Relaxed structures from a DFT study of P on Si's site in Si2N2O (Cmc21)

They can include metastable forms and reference structures, such as a clean host or a free molecule. Learned potentials proposed many of the starting structures, and made any amorphous part.

A periodic cell (N64O32PSi63, charge +1), relaxed in HSE06:
160
Lattice="-4.4433 -8.2584 -9.7141 4.4433 8.2584 -9.7141 13.33 2.7528 0" pbc="T T T"
N 1.951 -0.679 -17.755
N 6.394 2.067 -17.758
N 11.381 2.073 -17.754
O 8.889 1.136 -17.242
O 13.327 3.897 -17.236
Si 1.57 0.831 -16.997
Si 7.318 0.835 -16.995
Si 10.465 0.829 -16.996
Si 11.755 3.582 -16.999
N 2.487 -2.071 -15.326
N 1.948 0.682 -15.326
N 6.932 0.672 -15.331
N 10.834 0.686 -15.32
N 2.497 3.433 -15.328
N 6.393 3.429 -15.329
N 11.379 3.434 -15.322
O -0.004 -1.141 -14.794
O 8.891 -1.15 -14.809
O 4.443 1.603 -14.805
O 8.881 4.364 -14.812
Si 1.569 -0.823 -14.566
Si 7.319 -0.834 -14.577
Si 10.464 -0.827 -14.57
Si 2.871 1.926 -14.57
Si 6.015 1.922 -14.571
Si 11.754 1.929 -14.563
Si 7.307 4.68 -14.577
Si 10.452 4.677 -14.583
N 2.49 -3.434 -12.898
N 6.39 -3.43 -12.906
N 1.944 -0.673 -12.894
N 6.927 -0.685 -12.91
N 10.846 -0.675 -12.898
N 2.49 2.081 -12.899
N 6.402 2.072 -12.901
N 11.377 2.086 -12.879
N 6.945 4.83 -12.901
N 10.823 4.826 -12.899
N 15.299 7.583 -12.898
O 0.003 -4.366 -12.379
O 4.434 -1.609 -12.37
O 8.886 1.139 -12.387
O 4.463 3.892 -12.345
O 13.325 3.913 -12.315
O 8.885 6.66 -12.341
Si 11.752 3.598 -12.151
Si 10.449 6.329 -12.159
Si -1.569 -4.678 -12.142
Si 1.575 -4.684 -12.141
Si 2.86 -1.925 -12.139
Si 6.009 -1.926 -12.141
Si 1.584 0.836 -12.133
Si 7.312 0.819 -12.148
Si 10.456 0.825 -12.144
Si 2.883 3.584 -12.137
Si 6.04 3.578 -12.141
Si 7.303 6.339 -12.146
N -1.948 -4.818 -10.47
N 1.958 -4.84 -10.472
N 6.932 -4.826 -10.471
N 2.463 -2.08 -10.471
N 6.397 -2.076 -10.472
N 1.983 0.683 -10.468
N 6.942 0.672 -10.475
N 10.828 0.697 -10.467
N 2.495 3.435 -10.469
N 6.478 3.426 -10.476
N 6.951 6.189 -10.464
N 11.356 8.908 -10.474
N 15.28 8.939 -10.468
N 11.324 3.491 -10.438
N 10.843 6.13 -10.446
O -0.005 -6.655 -9.951
O 4.438 -3.886 -9.957
O -0.019 -1.058 -9.978
O 8.89 -1.143 -9.951
O 4.469 1.652 -9.962
O 4.446 7.11 -9.954
O 13.334 7.097 -9.956
O 8.976 4.42 -9.919
Si -1.577 -6.329 -9.714
Si 1.565 -6.34 -9.713
Si 2.864 -3.583 -9.713
Si 6.013 -3.581 -9.713
Si 1.573 -0.815 -9.717
Si 7.315 -0.834 -9.713
Si 10.459 -0.826 -9.712
Si 2.891 1.935 -9.712
Si 6.045 1.925 -9.713
Si 11.74 1.925 -9.7
Si 7.323 4.696 -9.703
P 10.49 4.703 -9.714
Si 6.015 7.438 -9.712
Si 11.78 7.436 -9.7
Si 14.914 7.432 -9.712
Si 16.202 10.185 -9.712
N 10.854 4.831 -8.124
N -1.955 -6.184 -8.043
N 2.49 -3.435 -8.042
N 6.387 -3.434 -8.039
N 1.934 -0.681 -8.042
N 6.935 -0.683 -8.041
N 10.844 -0.675 -8.043
N 2.508 2.074 -8.041
N 6.405 2.071 -8.04
N 11.37 2.076 -8.04
N 6.96 4.817 -8.039
N 11.383 7.576 -8.044
N 15.284 7.578 -8.039
O 0 -4.365 -7.53
O 4.436 -1.603 -7.521
O 8.886 1.145 -7.525
O 4.455 3.905 -7.53
O 13.33 3.918 -7.539
O 8.885 6.631 -7.542
Si -1.571 -4.679 -7.285
Si 1.572 -4.68 -7.287
Si 2.863 -1.925 -7.288
Si 6.009 -1.924 -7.286
Si 1.581 0.834 -7.288
Si 7.314 0.82 -7.28
Si 10.452 0.819 -7.278
Si 2.881 3.584 -7.284
Si 6.022 3.573 -7.282
Si 11.776 3.565 -7.289
Si 7.305 6.336 -7.279
Si 10.452 6.355 -7.292
N 2.483 -2.071 -5.615
N 6.391 -2.072 -5.611
N 1.947 0.686 -5.616
N 6.939 0.674 -5.607
N 10.835 0.679 -5.612
N 2.502 3.437 -5.613
N 6.396 3.429 -5.612
N 11.362 3.436 -5.635
N 10.853 6.169 -5.642
O 8.892 -1.15 -5.081
O -0.008 -1.126 -5.103
O 4.444 1.604 -5.094
O 8.882 4.372 -5.107
Si 1.568 -0.822 -4.861
Si 7.319 -0.835 -4.855
Si 10.466 -0.831 -4.852
Si 2.872 1.928 -4.857
Si 6.016 1.921 -4.855
Si 11.749 1.927 -4.859
Si 7.308 4.678 -4.854
Si 10.452 4.677 -4.858
N 1.946 -0.677 -3.187
N 6.942 -0.696 -3.172
N 2.489 2.076 -3.186
N 6.395 2.065 -3.183
N 11.368 2.081 -3.191
O 8.885 1.13 -2.656
O 13.325 3.898 -2.669
Si 1.567 0.833 -2.429
Si 7.313 0.823 -2.428
Si 10.464 0.828 -2.427
Si 11.752 3.584 -2.428
N 1.948 0.682 -0.758

A periodic cell (N64O32PSi63, charge -1), relaxed in HSE06:
160
Lattice="-4.4433 -8.2584 -9.7141 4.4433 8.2584 -9.7141 13.33 2.7528 0" pbc="T T T"
N 1.952 -0.681 -17.76
N 11.386 2.065 -17.765
N 6.403 2.094 -17.745
O 13.335 3.892 -17.257
O 8.896 1.151 -17.231
Si 1.574 0.83 -17.006
Si 7.325 0.849 -16.983
Si 10.476 0.816 -16.996
Si 11.765 3.56 -16.979
N 10.881 0.641 -15.363
N 2.505 -2.082 -15.338
N 1.964 0.678 -15.34
N 6.93 0.69 -15.316
N 2.473 3.444 -15.342
N 6.447 3.436 -15.317
N 11.413 3.413 -15.32
O 0.017 -1.158 -14.833
O 8.872 -1.14 -14.846
O 4.443 1.656 -14.817
O 8.955 4.367 -14.651
Si 1.571 -0.839 -14.587
Si 7.312 -0.821 -14.565
Si 10.452 -0.826 -14.575
Si 2.862 1.937 -14.589
Si 6.022 1.937 -14.56
Si 11.756 1.901 -14.494
Si 10.563 4.624 -14.465
Si 7.369 4.67 -14.536
N 2.489 -3.435 -12.903
N 6.415 -3.443 -12.908
N 2.04 -0.691 -12.936
N 6.922 -0.688 -12.898
N 10.754 -0.746 -12.892
N 11.311 2.001 -12.943
N 2.466 2.081 -12.917
N 6.365 2.062 -12.883
N 6.91 4.816 -12.884
N 15.282 7.595 -12.918
N 11.016 4.913 -12.819
O 13.338 3.587 -12.49
O -0.023 -4.353 -12.384
O 4.468 -1.652 -12.36
O 4.422 3.89 -12.363
O 8.868 6.62 -12.428
O 8.842 1.104 -12.339
Si -1.604 -4.679 -12.155
Si 1.622 0.778 -12.172
Si 10.455 0.853 -12.198
Si 2.843 3.584 -12.15
Si 1.548 -4.658 -12.141
Si 2.894 -1.942 -12.146
Si 6.041 -1.946 -12.135
Si 7.292 0.813 -12.124
Si 5.996 3.569 -12.131
Si 7.3 6.318 -12.14
Si 10.44 6.399 -12.129
P 12.328 4.553 -11.713
N -1.961 -4.817 -10.475
N 1.937 -4.8 -10.467
N 6.937 -4.836 -10.476
N 2.504 -2.068 -10.473
N 6.418 -2.092 -10.463
N 1.952 0.677 -10.489
N 6.891 0.658 -10.455
N 10.825 0.718 -10.495
N 2.45 3.431 -10.485
N 6.384 3.425 -10.461
N 11.508 3.597 -10.467
N 6.95 6.179 -10.464
N 15.287 8.936 -10.483
N 11.379 8.985 -10.46
N 10.716 6.277 -10.421
O 0.007 -1.133 -9.964
O 4.423 1.631 -9.955
O 4.452 7.11 -9.966
O -0.003 -6.629 -9.939
O 4.449 -3.899 -9.943
O 8.89 -1.123 -9.934
O 8.89 4.319 -9.938
O 13.295 7.167 -9.929
Si 11.76 2 -9.826
Si -1.581 -6.316 -9.717
Si 1.566 -6.302 -9.7
Si 2.876 -3.572 -9.71
Si 6.028 -3.591 -9.7
Si 1.572 -0.83 -9.72
Si 7.315 -0.836 -9.695
Si 10.469 -0.782 -9.738
Si 2.848 1.934 -9.723
Si 6 1.917 -9.705
Si 7.318 4.662 -9.712
Si 10.443 4.719 -9.694
Si 6.024 7.429 -9.714
Si 14.878 7.437 -9.721
Si 11.723 7.476 -9.695
Si 16.206 10.177 -9.715
N 10.859 -0.658 -8.062
N 2.482 2.07 -8.051
N 11.354 2.117 -8.118
N 15.277 7.569 -8.062
N -1.952 -6.175 -8.044
N 2.501 -3.424 -8.038
N 6.402 -3.449 -8.029
N 1.964 -0.683 -8.045
N 6.94 -0.698 -8.019
N 6.384 2.063 -8.035
N 6.933 4.819 -8.044
N 10.824 4.861 -8.023
N 11.363 7.61 -8.022
O 0.011 -4.355 -7.489
O 4.463 -1.619 -7.495
O 8.884 1.144 -7.526
O 4.436 3.887 -7.521
O 13.332 3.895 -7.525
O 8.877 6.665 -7.529
Si -1.574 -4.662 -7.296
Si 1.589 -4.663 -7.266
Si 2.887 -1.923 -7.275
Si 1.573 0.822 -7.287
Si 7.313 0.818 -7.28
Si 10.473 0.858 -7.331
Si 2.857 3.578 -7.287
Si 6.009 3.575 -7.285
Si 11.75 3.592 -7.317
Si 7.31 6.329 -7.29
Si 10.449 6.36 -7.27
Si 6.036 -1.954 -7.244
N 2.521 -2.087 -5.599
N 6.42 -2.103 -5.573
N 1.961 0.662 -5.617
N 6.93 0.681 -5.608
N 10.849 0.697 -5.648
N 2.472 3.411 -5.621
N 6.396 3.432 -5.616
N 11.386 3.438 -5.635
N 10.819 6.199 -5.602
O 0.01 -1.15 -5.108
O 8.882 -1.115 -5.071
O 4.445 1.61 -5.1
O 8.892 4.348 -5.084
Si 1.585 -0.843 -4.857
Si 10.458 -0.803 -4.877
Si 2.869 1.918 -4.859
Si 6.015 1.929 -4.854
Si 11.766 1.933 -4.878
Si 7.317 4.675 -4.86
Si 10.466 4.678 -4.864
Si 7.302 -0.822 -4.837
N 1.941 -0.695 -3.18
N 6.91 -0.615 -3.17
N 2.513 2.046 -3.183
N 6.387 2.1 -3.183
N 11.39 2.073 -3.202
O 8.891 1.174 -2.661
O 13.34 3.891 -2.661
Si 1.583 0.819 -2.428
Si 10.464 0.838 -2.437
Si 7.315 0.873 -2.416
Si 11.768 3.573 -2.431
N 1.962 0.677 -0.756

A periodic cell (N64O32PSi63, charge +1), relaxed in DD-r2SCAN (31.1% exact exchange):
160
Lattice="-4.4162 -8.2106 -9.6588 4.4162 8.2106 -9.6588 13.2486 2.7369 0" pbc="T T T"
N 1.934 -0.678 -17.653
N 6.35 2.052 -17.656
N 11.317 2.059 -17.652
O 8.835 1.131 -17.148
O 13.246 3.876 -17.142
Si 1.559 0.827 -16.901
Si 7.274 0.83 -16.9
Si 10.4 0.824 -16.901
Si 11.684 3.561 -16.903
N 2.477 -2.057 -15.238
N 1.93 0.679 -15.238
N 6.895 0.669 -15.243
N 10.762 0.683 -15.232
N 2.487 3.415 -15.24
N 6.348 3.41 -15.241
N 11.315 3.415 -15.234
O -0.004 -1.138 -14.715
O 8.837 -1.146 -14.729
O 4.416 1.59 -14.725
O 8.827 4.336 -14.733
Si 1.559 -0.819 -14.484
Si 7.275 -0.831 -14.495
Si 10.4 -0.824 -14.488
Si 2.854 1.913 -14.489
Si 5.977 1.909 -14.489
Si 11.683 1.916 -14.481
Si 10.387 4.649 -14.501
Si 7.263 4.651 -14.496
N 2.479 -3.417 -12.825
N 6.345 -3.413 -12.832
N 1.926 -0.672 -12.82
N 6.889 -0.684 -12.835
N 10.774 -0.674 -12.824
N 2.48 2.066 -12.826
N 6.358 2.057 -12.827
N 11.313 2.072 -12.805
N 6.908 4.8 -12.827
N 10.752 4.795 -12.825
N 15.201 7.537 -12.824
O 0.003 -4.34 -12.313
O 4.407 -1.598 -12.303
O 8.832 1.133 -12.32
O 4.436 3.871 -12.278
O 8.831 6.623 -12.275
O 13.243 3.892 -12.248
Si -1.559 -4.652 -12.074
Si 1.565 -4.657 -12.074
Si 2.842 -1.914 -12.071
Si 5.971 -1.915 -12.072
Si 1.573 0.831 -12.064
Si 7.269 0.814 -12.08
Si 10.391 0.82 -12.076
Si 2.866 3.564 -12.069
Si 6.003 3.557 -12.073
Si 11.68 3.577 -12.083
Si 7.259 6.303 -12.077
Si 10.385 6.292 -12.091
N -1.931 -4.789 -10.41
N 1.941 -4.811 -10.411
N 6.895 -4.797 -10.41
N 2.452 -2.067 -10.411
N 6.353 -2.063 -10.412
N 1.967 0.681 -10.408
N 6.906 0.669 -10.415
N 10.757 0.694 -10.407
N 2.485 3.417 -10.409
N 6.435 3.407 -10.416
N 11.257 3.471 -10.378
N 10.773 6.095 -10.386
N 6.914 6.154 -10.404
N 11.292 8.858 -10.414
N 15.182 8.889 -10.408
O -0.006 -6.619 -9.899
O 4.411 -3.866 -9.905
O -0.02 -1.052 -9.927
O 8.836 -1.139 -9.899
O 4.442 1.641 -9.91
O 8.921 4.394 -9.866
O 4.419 7.066 -9.902
O 13.253 7.053 -9.904
Si -1.567 -6.294 -9.66
Si 1.555 -6.305 -9.658
Si 2.847 -3.564 -9.659
Si 5.975 -3.562 -9.658
Si 1.562 -0.811 -9.663
Si 7.271 -0.831 -9.659
Si 10.395 -0.823 -9.657
Si 2.875 1.922 -9.658
Si 6.008 1.913 -9.659
P 10.425 4.675 -9.659
Si 5.977 7.393 -9.657
Si 14.822 7.387 -9.658
Si 16.103 10.125 -9.658
Si 11.668 1.913 -9.646
Si 7.281 4.668 -9.648
Si 11.709 7.392 -9.646
N 10.782 4.801 -8.078
N -1.939 -6.151 -7.996
N 2.48 -3.418 -7.995
N 6.343 -3.417 -7.992
N 1.917 -0.68 -7.996
N 6.898 -0.682 -7.995
N 10.772 -0.674 -7.997
N 2.498 2.059 -7.995
N 6.361 2.056 -7.994
N 11.305 2.062 -7.994
N 6.922 4.787 -7.992
N 11.319 7.53 -7.998
N 15.185 7.532 -7.993
O 0 -4.339 -7.492
O 4.409 -1.593 -7.483
O 8.832 1.139 -7.487
O 4.427 3.884 -7.492
O 13.249 3.897 -7.5
O 8.831 6.594 -7.504
Si 10.388 6.318 -7.252
Si -1.561 -4.652 -7.245
Si 1.561 -4.653 -7.246
Si 2.846 -1.914 -7.247
Si 5.972 -1.913 -7.246
Si 1.57 0.829 -7.248
Si 7.27 0.815 -7.24
Si 10.388 0.815 -7.238
Si 11.704 3.545 -7.248
Si 2.865 3.563 -7.243
Si 5.984 3.553 -7.242
Si 7.261 6.299 -7.239
N 2.473 -2.058 -5.583
N 6.347 -2.059 -5.579
N 1.93 0.683 -5.584
N 6.902 0.671 -5.574
N 10.763 0.677 -5.58
N 2.492 3.419 -5.581
N 6.352 3.41 -5.579
N 11.298 3.417 -5.602
N 10.781 6.134 -5.609
O -0.008 -1.123 -5.078
O 8.837 -1.147 -5.057
O 4.417 1.591 -5.069
O 8.827 4.344 -5.083
Si 1.557 -0.819 -4.835
Si 7.275 -0.831 -4.829
Si 10.402 -0.827 -4.825
Si 2.855 1.915 -4.83
Si 5.979 1.908 -4.829
Si 11.678 1.915 -4.832
Si 10.387 4.649 -4.831
Si 7.263 4.65 -4.828
N 1.929 -0.676 -3.169
N 6.904 -0.694 -3.154
N 2.479 2.061 -3.167
N 6.351 2.05 -3.165
N 11.304 2.067 -3.173
O 13.243 3.877 -2.659
O 8.831 1.125 -2.645
Si 1.557 0.828 -2.417
Si 7.269 0.818 -2.415
Si 10.399 0.824 -2.414
Si 11.681 3.564 -2.415
N 1.931 0.679 -0.753

A periodic cell (N64O32PSi63, charge -1), relaxed in DD-r2SCAN (31.1% exact exchange):
160
Lattice="-4.4162 -8.2106 -9.6588 4.4162 8.2106 -9.6588 13.2486 2.7369 0" pbc="T T T"
N 1.931 -0.679 -17.659
N 11.318 2.051 -17.664
N 6.355 2.081 -17.645
O 13.25 3.872 -17.164
O 8.838 1.147 -17.137
Si 1.56 0.826 -16.911
Si 7.277 0.845 -16.888
Si 10.408 0.813 -16.9
Si 11.691 3.54 -16.883
N 2.492 -2.069 -15.251
N 10.806 0.64 -15.274
N 1.945 0.675 -15.253
N 2.458 3.426 -15.255
N 6.888 0.687 -15.229
N 6.4 3.418 -15.23
N 11.346 3.396 -15.232
O 0.016 -1.153 -14.754
O 8.814 -1.135 -14.769
O 4.412 1.647 -14.738
O 8.898 4.339 -14.567
Si 1.56 -0.835 -14.506
Si 7.264 -0.817 -14.484
Si 10.382 -0.822 -14.494
Si 2.84 1.926 -14.508
Si 5.981 1.925 -14.479
Si 7.322 4.642 -14.454
Si 11.685 1.89 -14.413
Si 10.496 4.597 -14.383
N 2.022 -0.691 -12.863
N 11.249 1.981 -12.868
N 2.476 -3.418 -12.83
N 6.369 -3.426 -12.835
N 6.882 -0.687 -12.824
N 10.676 -0.744 -12.818
N 6.316 2.048 -12.809
N 2.45 2.067 -12.844
N 6.866 4.787 -12.811
N 15.179 7.55 -12.845
N 10.945 4.884 -12.745
O 13.255 3.568 -12.427
O 8.81 6.579 -12.366
O -0.027 -4.323 -12.319
O 4.439 -1.642 -12.294
O 8.784 1.103 -12.275
O 4.389 3.868 -12.297
Si -1.598 -4.65 -12.087
Si 1.533 -4.629 -12.074
Si 2.876 -1.932 -12.079
Si 6.002 -1.934 -12.067
Si 1.609 0.772 -12.106
Si 7.244 0.809 -12.057
Si 10.385 0.848 -12.128
Si 5.953 3.549 -12.064
Si 2.82 3.564 -12.083
Si 7.252 6.281 -12.073
Si 10.372 6.364 -12.061
P 12.252 4.523 -11.655
N -1.948 -4.787 -10.416
N 1.915 -4.769 -10.408
N 6.897 -4.806 -10.417
N 2.491 -2.054 -10.414
N 6.37 -2.079 -10.403
N 1.931 0.674 -10.431
N 6.85 0.656 -10.395
N 10.749 0.716 -10.434
N 2.434 3.413 -10.425
N 6.336 3.407 -10.402
N 11.44 3.581 -10.411
N 6.91 6.145 -10.404
N 10.639 6.245 -10.362
N 11.31 8.936 -10.4
N 15.185 8.886 -10.424
O -0.007 -6.593 -9.887
O 4.418 -3.879 -9.891
O 0.003 -1.128 -9.914
O 8.832 -1.118 -9.883
O 4.391 1.62 -9.905
O 8.833 4.291 -9.886
O 4.422 7.066 -9.914
O 13.208 7.128 -9.873
Si 11.686 1.989 -9.775
Si -1.575 -6.28 -9.663
Si 2.856 -3.552 -9.657
Si 1.558 -0.827 -9.667
Si 10.4 -0.779 -9.685
Si 2.826 1.922 -9.67
Si 5.958 1.905 -9.651
Si 7.271 4.634 -9.659
Si 5.983 7.385 -9.661
Si 14.781 7.394 -9.667
Si 16.105 10.117 -9.661
Si 1.552 -6.265 -9.647
Si 5.986 -3.572 -9.646
Si 7.268 -0.832 -9.642
Si 10.375 4.693 -9.642
Si 11.647 7.433 -9.641
N 11.285 2.105 -8.074
N -1.938 -6.141 -7.999
N 2.488 -3.405 -7.992
N 6.354 -3.431 -7.983
N 1.943 -0.681 -8
N 6.9 -0.696 -7.973
N 10.784 -0.656 -8.017
N 6.336 2.048 -7.99
N 2.468 2.056 -8.005
N 6.892 4.788 -7.999
N 10.751 4.832 -7.98
N 15.175 7.525 -8.015
N 11.294 7.566 -7.976
O 4.433 -1.607 -7.458
O 8.826 1.14 -7.489
O 4.405 3.867 -7.484
O 13.248 3.875 -7.489
O 8.819 6.627 -7.492
O 0.007 -4.327 -7.45
Si -1.567 -4.633 -7.256
Si 10.405 0.855 -7.293
Si 11.676 3.573 -7.278
Si 7.263 6.293 -7.251
Si 1.575 -4.635 -7.226
Si 2.867 -1.911 -7.235
Si 5.995 -1.942 -7.204
Si 1.559 0.818 -7.247
Si 7.266 0.814 -7.24
Si 2.837 3.559 -7.247
Si 5.968 3.555 -7.245
Si 10.381 6.324 -7.231
N 2.508 -2.073 -5.568
N 1.941 0.66 -5.585
N 6.889 0.679 -5.577
N 10.774 0.695 -5.617
N 2.458 3.393 -5.589
N 6.348 3.414 -5.585
N 11.319 3.42 -5.604
N 10.744 6.165 -5.571
N 6.372 -2.088 -5.541
O 0.007 -1.146 -5.084
O 4.414 1.598 -5.077
O 8.834 4.32 -5.06
O 8.823 -1.11 -5.046
Si 10.389 -0.798 -4.852
Si 11.692 1.921 -4.852
Si 1.571 -0.839 -4.831
Si 7.254 -0.817 -4.81
Si 2.848 1.907 -4.833
Si 5.973 1.918 -4.828
Si 7.27 4.647 -4.835
Si 10.399 4.65 -4.838
N 1.921 -0.692 -3.162
N 6.867 -0.613 -3.152
N 2.5 2.033 -3.165
N 6.338 2.087 -3.165
N 11.322 2.059 -3.185
O 8.833 1.17 -2.65
O 13.256 3.87 -2.651
Si 1.57 0.815 -2.416
Si 10.395 0.834 -2.425
Si 7.266 0.87 -2.404
Si 11.694 3.553 -2.419
N 1.942 0.675 -0.752

A periodic cell (N64O32PSi63, charge +1), relaxed in r2SCAN:
160
Lattice="-4.4423 -8.2515 -9.7119 4.4423 8.2515 -9.7119 13.327 2.7505 0" pbc="T T T"
N 1.938 -0.683 -17.747
N 6.38 2.061 -17.75
N 11.391 2.067 -17.746
O 8.887 1.155 -17.252
O 13.324 3.914 -17.245
Si 1.566 0.833 -16.993
Si 7.319 0.837 -16.991
Si 10.46 0.83 -16.992
Si 11.755 3.58 -16.995
N 2.5 -2.065 -15.319
N 1.934 0.685 -15.318
N 6.944 0.675 -15.323
N 10.818 0.688 -15.313
N 2.51 3.434 -15.321
N 6.378 3.429 -15.321
N 11.39 3.434 -15.315
O -0.004 -1.162 -14.805
O 8.889 -1.17 -14.818
O 4.442 1.58 -14.815
O 8.879 4.339 -14.823
Si 1.566 -0.825 -14.563
Si 7.32 -0.836 -14.573
Si 10.459 -0.83 -14.566
Si 2.873 1.921 -14.567
Si 6.011 1.917 -14.567
Si 11.755 1.924 -14.56
Si 7.308 4.672 -14.574
Si 10.447 4.67 -14.58
N 2.502 -3.436 -12.892
N 6.375 -3.432 -12.9
N 1.93 -0.677 -12.888
N 6.938 -0.689 -12.903
N 10.83 -0.679 -12.891
N 2.503 2.074 -12.893
N 6.388 2.065 -12.895
N 11.388 2.08 -12.873
N 6.957 4.822 -12.894
N 10.807 4.817 -12.893
N 15.282 7.572 -12.892
O 0.003 -4.344 -12.389
O 4.433 -1.589 -12.38
O 8.884 1.157 -12.397
O 4.462 3.909 -12.355
O 8.883 6.675 -12.352
O 13.322 3.93 -12.325
Si 10.444 6.326 -12.157
Si -1.566 -4.673 -12.139
Si 1.572 -4.678 -12.139
Si 2.861 -1.922 -12.136
Si 6.004 -1.923 -12.138
Si 1.581 0.837 -12.13
Si 7.314 0.82 -12.145
Si 10.451 0.826 -12.141
Si 2.885 3.583 -12.134
Si 6.036 3.576 -12.139
Si 11.752 3.596 -12.149
Si 7.303 6.336 -12.143
N -1.934 -4.811 -10.464
N 1.945 -4.833 -10.465
N 6.943 -4.819 -10.465
N 2.475 -2.075 -10.465
N 6.383 -2.071 -10.466
N 1.97 0.686 -10.462
N 6.954 0.675 -10.469
N 10.813 0.698 -10.461
N 2.508 3.436 -10.462
N 6.464 3.426 -10.47
N 6.961 6.187 -10.459
N 11.366 8.904 -10.468
N 15.264 8.935 -10.462
N 11.334 3.488 -10.433
N 10.83 6.13 -10.441
O -0.006 -6.67 -9.962
O 4.437 -3.903 -9.968
O 8.888 -1.163 -9.962
O -0.019 -1.077 -9.99
O 4.468 1.63 -9.973
O 4.445 7.084 -9.965
O 13.332 7.071 -9.966
O 8.972 4.396 -9.931
Si -1.574 -6.328 -9.711
Si 1.562 -6.338 -9.71
Si 2.866 -3.584 -9.711
Si 6.009 -3.581 -9.71
Si 1.571 -0.817 -9.714
Si 7.316 -0.836 -9.711
Si 10.454 -0.829 -9.709
Si 2.894 1.93 -9.71
Si 6.041 1.92 -9.711
Si 11.74 1.919 -9.698
Si 7.323 4.69 -9.7
P 10.486 4.696 -9.711
Si 6.01 7.428 -9.709
Si 11.781 7.428 -9.697
Si 14.908 7.422 -9.709
Si 16.2 10.173 -9.71
N 10.839 4.823 -8.117
N -1.942 -6.184 -8.037
N 2.502 -3.437 -8.036
N 6.373 -3.436 -8.033
N 1.922 -0.685 -8.037
N 6.947 -0.687 -8.036
N 10.828 -0.68 -8.037
N 2.52 2.068 -8.035
N 6.39 2.064 -8.034
N 11.38 2.069 -8.035
N 6.97 4.809 -8.032
N 11.394 7.566 -8.038
N 15.268 7.567 -8.034
O 13.328 3.933 -7.55
O 8.883 6.645 -7.554
O 0 -4.342 -7.542
O 4.435 -1.583 -7.533
O 8.884 1.163 -7.537
O 4.453 3.921 -7.542
Si -1.568 -4.674 -7.284
Si 1.568 -4.674 -7.285
Si 2.866 -1.922 -7.286
Si 6.005 -1.921 -7.285
Si 1.578 0.835 -7.287
Si 7.315 0.821 -7.279
Si 10.447 0.82 -7.276
Si 2.883 3.583 -7.282
Si 6.018 3.572 -7.281
Si 11.777 3.564 -7.287
Si 7.306 6.333 -7.277
Si 10.447 6.352 -7.29
N 2.496 -2.066 -5.611
N 6.377 -2.068 -5.606
N 1.934 0.688 -5.612
N 6.951 0.676 -5.602
N 10.819 0.682 -5.607
N 2.514 3.438 -5.608
N 6.381 3.429 -5.607
N 11.373 3.436 -5.63
N 10.837 6.167 -5.637
O 8.89 -1.171 -5.094
O -0.008 -1.147 -5.115
O 4.443 1.581 -5.106
O 8.88 4.347 -5.12
Si 1.565 -0.825 -4.86
Si 7.32 -0.837 -4.854
Si 10.461 -0.834 -4.85
Si 2.874 1.923 -4.856
Si 6.012 1.916 -4.854
Si 11.749 1.922 -4.858
Si 7.308 4.671 -4.853
Si 10.447 4.67 -4.857
N 1.933 -0.681 -3.183
N 6.953 -0.7 -3.168
N 2.502 2.069 -3.181
N 6.38 2.058 -3.179
N 11.379 2.075 -3.187
O 8.883 1.149 -2.669
O 13.322 3.915 -2.682
Si 1.564 0.835 -2.429
Si 7.314 0.823 -2.427
Si 10.458 0.829 -2.426
Si 11.752 3.583 -2.427
N 1.934 0.685 -0.754
